Relaxed structures: R-3m CuGaO2(01-12) on F-43m InP(110)

4 cells of CuGaO2(01-12) on 3 of InP(110), with [2-1-10] along [001]; the film is strained by +4.5% and −0.6% in the plane and −1.7% along its normal. The learned potential PET-MAD placed the film on the substrate, for up to three pairs of terminations. DFT then relaxed up to 6 Å on each side of the interface, with the rest of the substrate held and the rest of the film rigid, and the same atoms of each slab alone.

The interface (36 Cu, 36 Ga, 33 In, 72 O and 33 P atoms), relaxed in r2SCAN+rVV10:
210
Lattice="0 5.886 0 -12.4861 0 0 0 0 57.6" pbc="T T F"
P -10.407 4.235 7.236
P -6.245 4.235 7.236
P -2.083 4.235 7.236
In -8.327 5.468 7.897
In -4.165 5.468 7.897
In -0.003 5.468 7.897
In -10.403 2.93 9.457
In -6.24 2.93 9.457
In -2.079 2.93 9.457
P -12.484 1.466 9.556
P -8.322 1.466 9.556
P -4.16 1.466 9.556
P -10.404 4.383 11.59
P -6.242 4.383 11.59
P -2.08 4.383 11.59
In -12.484 5.865 11.65
In -8.322 5.865 11.65
In -4.16 5.865 11.65
P -8.324 1.472 13.696
P -4.162 1.472 13.696
P 0 1.472 13.696
In -10.405 2.943 13.696
In -6.243 2.943 13.696
In -2.081 2.943 13.696
In -8.324 0 15.777
In -4.162 0 15.777
In 0 0 15.777
P -10.405 4.415 15.777
P -6.243 4.415 15.777
P -2.081 4.415 15.777
P -8.324 1.472 17.858
P -4.162 1.472 17.858
P 0 1.472 17.858
In -10.405 2.943 17.858
In -6.243 2.943 17.858
In -2.081 2.943 17.858
In -8.324 0 19.94
In -4.162 0 19.94
In 0 0 19.94
P -10.405 4.415 19.94
P -6.243 4.415 19.94
P -2.081 4.415 19.94
P -8.324 1.472 22.021
P -4.162 1.472 22.021
P 0 1.472 22.021
In -10.405 2.943 22.021
In -6.243 2.943 22.021
In -2.081 2.943 22.021
In -8.308 5.802 23.998
In -4.121 0.024 24.15
In -0.05 0.019 24.109
P -10.446 4.446 24.055
P -6.19 4.405 24.097
P -2.086 4.362 24.171
P -8.351 1.569 25.923
In -6.206 2.874 26.148
In -10.422 2.992 26.134
P -12.462 1.492 26.205
P -4.137 1.427 26.326
In -2.073 2.947 26.356
In -8.456 5.681 27.601
In -12.286 5.609 28.004
P -6.463 4.359 28.164
In -4.287 5.618 28.289
P -10.241 4.179 28.369
P -2.01 4.399 28.443
O -11.988 5.858 30.222
O -11.99 2.852 30.35
O -5.529 5.856 30.431
O -5.568 2.778 30.474
Cu -10.052 2.936 30.559
Cu -10.039 5.785 30.627
Ga -6.762 4.278 30.654
Ga -0.721 4.283 30.707
Ga -6.742 1.384 30.89
Ga -0.532 1.411 30.925
Cu -3.798 2.754 30.9
Cu -3.768 0.033 30.961
O -8.12 5.814 31.025
O -8.152 2.827 31.08
O -1.919 5.846 31.229
O -1.967 2.79 31.254
O -6.581 4.326 32.663
O -0.326 4.327 32.684
O -6.571 1.366 32.792
O -0.282 1.373 32.816
Ga -7.868 2.862 33.086
Cu -10.976 4.325 33.102
Ga -7.848 5.773 33.099
Cu -10.943 1.368 33.195
Cu -4.727 1.379 33.233
Ga -1.6 2.86 33.168
Cu -4.748 4.318 33.164
Ga -1.575 5.78 33.169
O -9.146 4.324 33.537
O -9.119 1.369 33.552
O -2.879 1.369 33.605
O -2.899 4.325 33.589
O -7.481 2.858 35.042
O -1.226 2.857 35.075
O -7.479 5.781 35.052
O -1.223 5.784 35.081
Ga -8.755 1.375 35.519
Ga -2.511 1.375 35.519
Cu -11.876 2.847 35.519
Cu -5.633 2.847 35.519
Ga -8.755 4.318 35.519
Ga -2.511 4.318 35.519
Cu -11.876 5.79 35.519
Cu -5.633 5.79 35.519
O -10.025 2.84 36.015
O -3.782 2.84 36.015
O -10.025 5.783 36.015
O -3.782 5.783 36.015
O -8.25 1.385 37.439
O -2.007 1.385 37.439
O -8.25 4.328 37.439
O -2.007 4.328 37.439
Cu -6.399 1.375 37.932
Cu -0.156 1.375 37.932
Ga -9.52 2.847 37.933
Ga -3.277 2.847 37.933
Cu -6.399 4.318 37.932
Cu -0.156 4.318 37.932
Ga -9.52 5.79 37.933
Ga -3.277 5.79 37.933
O -10.791 1.369 38.429
O -4.548 1.369 38.429
O -10.791 4.312 38.429
O -4.548 4.312 38.429
O -9.015 2.857 39.853
O -2.772 2.857 39.853
O -9.015 5.8 39.853
O -2.772 5.8 39.853
Ga -10.286 1.375 40.347
Ga -4.043 1.375 40.347
Cu -7.165 2.847 40.346
Cu -0.921 2.847 40.346
Ga -10.286 4.318 40.347
Ga -4.043 4.318 40.347
Cu -7.165 5.79 40.346
Cu -0.921 5.79 40.346
O -11.557 2.84 40.843
O -5.314 2.84 40.843
O -11.557 5.783 40.843
O -5.314 5.783 40.843
O -9.781 1.385 42.267
O -3.538 1.385 42.267
O -9.781 4.328 42.267
O -3.538 4.328 42.267
Cu -7.93 1.375 42.76
Cu -1.687 1.375 42.76
Ga -11.052 2.847 42.761
Ga -4.809 2.847 42.761
Cu -7.93 4.318 42.76
Cu -1.687 4.318 42.76
Ga -11.052 5.79 42.761
Ga -4.809 5.79 42.761
O -12.323 1.369 43.256
O -6.08 1.369 43.256
O -12.323 4.312 43.256
O -6.08 4.312 43.256
O -10.547 2.857 44.681
O -4.304 2.857 44.681
O -10.547 5.8 44.681
O -4.304 5.8 44.681
Ga -11.818 1.375 45.174
Ga -5.574 1.375 45.174
Cu -8.696 2.847 45.174
Cu -2.453 2.847 45.174
Ga -11.818 4.318 45.174
Ga -5.574 4.318 45.174
Cu -8.696 5.79 45.174
Cu -2.453 5.79 45.174
O -6.845 2.84 45.67
O -0.602 2.84 45.67
O -6.845 5.783 45.67
O -0.602 5.783 45.67
O -11.417 1.371 47.131
O -5.174 1.371 47.131
O -11.417 4.314 47.131
O -5.174 4.314 47.131
Cu -9.581 1.367 47.519
Cu -3.338 1.367 47.519
Cu -9.581 4.31 47.519
Cu -3.338 4.31 47.519
Ga -6.441 2.844 47.597
Ga -0.198 2.844 47.597
Ga -6.441 5.787 47.597
Ga -0.198 5.787 47.597
O -7.744 1.371 47.949
O -1.501 1.371 47.949
O -7.744 4.314 47.949
O -1.501 4.314 47.949
O -12.405 2.841 49.599
O -6.162 2.841 49.599
O -12.405 5.784 49.599
O -6.162 5.784 49.599
Ga -7.589 1.374 49.868
Ga -1.346 1.374 49.868
Cu -10.506 2.841 49.904
Cu -4.263 2.841 49.904
Ga -7.589 4.317 49.868
Ga -1.346 4.317 49.868
Cu -10.506 5.784 49.904
Cu -4.263 5.784 49.904
O -8.671 2.845 50.369
O -2.428 2.845 50.369
O -8.671 5.788 50.369
O -2.428 5.788 50.369

The strained slab of R-3m CuGaO2(01-12) alone (36 Cu, 36 Ga and 72 O atoms), relaxed in r2SCAN+rVV10:
144
Lattice="0 5.886 0 -12.4861 0 0 0 0 33.6" pbc="T T F"
O -5.634 2.849 6.79
O -11.877 2.85 6.789
O -11.877 5.793 6.789
O -5.634 5.793 6.79
Ga -6.717 1.379 7.288
Ga -0.473 1.379 7.288
Cu -10.041 2.848 7.25
Cu -3.797 2.847 7.251
Ga -6.716 4.322 7.288
Ga -0.474 4.322 7.287
Cu -10.041 5.791 7.251
Cu -3.798 5.791 7.25
O -8.141 2.849 7.558
O -1.898 2.849 7.558
O -8.142 5.792 7.558
O -1.898 5.792 7.558
O -6.562 1.377 9.21
O -0.319 1.377 9.21
O -6.561 4.32 9.21
O -0.319 4.321 9.209
Cu -10.966 1.375 9.628
Cu -4.723 1.377 9.628
Ga -7.861 2.85 9.56
Ga -1.617 2.851 9.56
Cu -10.966 4.32 9.628
Cu -4.723 4.319 9.628
Ga -7.86 5.793 9.56
Ga -1.617 5.793 9.56
O -9.13 1.378 10.013
O -2.886 1.378 10.013
O -9.13 4.322 10.013
O -2.887 4.322 10.013
O -7.47 2.851 11.501
O -1.227 2.851 11.501
O -7.471 5.795 11.501
O -1.228 5.795 11.5
Ga -8.749 1.379 11.962
Ga -2.506 1.379 11.962
Cu -11.87 2.851 11.961
Cu -5.627 2.851 11.961
Ga -8.749 4.322 11.962
Ga -2.506 4.322 11.962
Cu -11.87 5.794 11.961
Cu -5.627 5.794 11.961
O -10.02 2.844 12.457
O -3.777 2.844 12.457
O -10.02 5.787 12.457
O -3.777 5.787 12.457
O -8.244 1.389 13.882
O -2.001 1.389 13.882
O -8.244 4.332 13.882
O -2.001 4.332 13.882
Cu -6.393 1.379 14.375
Cu -0.15 1.379 14.375
Ga -9.515 2.85 14.375
Ga -3.272 2.85 14.375
Cu -6.393 4.322 14.375
Cu -0.15 4.322 14.375
Ga -9.515 5.793 14.375
Ga -3.272 5.793 14.375
O -10.786 1.373 14.871
O -4.543 1.373 14.871
O -10.786 4.316 14.871
O -4.543 4.316 14.871
O -9.01 2.861 16.296
O -2.767 2.861 16.296
O -9.01 5.804 16.296
O -2.767 5.804 16.296
Ga -10.28 1.379 16.789
Ga -4.037 1.379 16.789
Cu -7.159 2.851 16.789
Cu -0.916 2.851 16.789
Ga -10.28 4.322 16.789
Ga -4.037 4.322 16.789
Cu -7.159 5.794 16.789
Cu -0.916 5.794 16.789
O -11.551 2.844 17.285
O -5.308 2.844 17.285
O -11.551 5.787 17.285
O -5.308 5.787 17.285
O -9.775 1.389 18.709
O -3.533 1.389 18.709
O -9.775 4.332 18.709
O -3.533 4.332 18.709
Cu -7.925 1.379 19.202
Cu -1.681 1.379 19.202
Ga -11.046 2.85 19.203
Ga -4.803 2.85 19.203
Cu -7.925 4.322 19.202
Cu -1.681 4.322 19.202
Ga -11.046 5.793 19.203
Ga -4.803 5.793 19.203
O -12.317 1.373 19.699
O -6.074 1.373 19.699
O -12.317 4.316 19.699
O -6.074 4.316 19.699
O -10.541 2.861 21.123
O -4.298 2.861 21.123
O -10.541 5.804 21.123
O -4.298 5.804 21.123
Ga -11.812 1.379 21.617
Ga -5.569 1.379 21.617
Cu -8.69 2.851 21.616
Cu -2.447 2.851 21.616
Ga -11.812 4.322 21.617
Ga -5.569 4.322 21.617
Cu -8.69 5.794 21.616
Cu -2.447 5.794 21.616
O -6.84 2.844 22.113
O -0.597 2.844 22.113
O -6.84 5.787 22.113
O -0.597 5.787 22.113
O -11.411 1.375 23.574
O -5.168 1.375 23.574
O -11.411 4.318 23.574
O -5.168 4.318 23.574
Cu -9.575 1.371 23.962
Cu -3.332 1.371 23.962
Ga -6.435 2.848 24.04
Ga -0.192 2.848 24.04
Cu -9.575 4.314 23.962
Cu -3.332 4.314 23.962
Ga -6.435 5.791 24.04
Ga -0.192 5.791 24.04
O -7.738 1.375 24.392
O -1.495 1.375 24.392
O -7.738 4.318 24.392
O -1.495 4.318 24.392
O -12.399 2.845 26.041
O -6.156 2.845 26.041
O -12.399 5.788 26.041
O -6.156 5.788 26.041
Ga -7.583 1.378 26.31
Ga -1.341 1.378 26.31
Cu -10.5 2.845 26.346
Cu -4.257 2.845 26.346
Ga -7.583 4.321 26.31
Ga -1.341 4.321 26.31
Cu -10.5 5.788 26.346
Cu -4.257 5.788 26.346
O -8.665 2.849 26.811
O -2.422 2.849 26.811
O -8.665 5.792 26.811
O -2.422 5.792 26.811
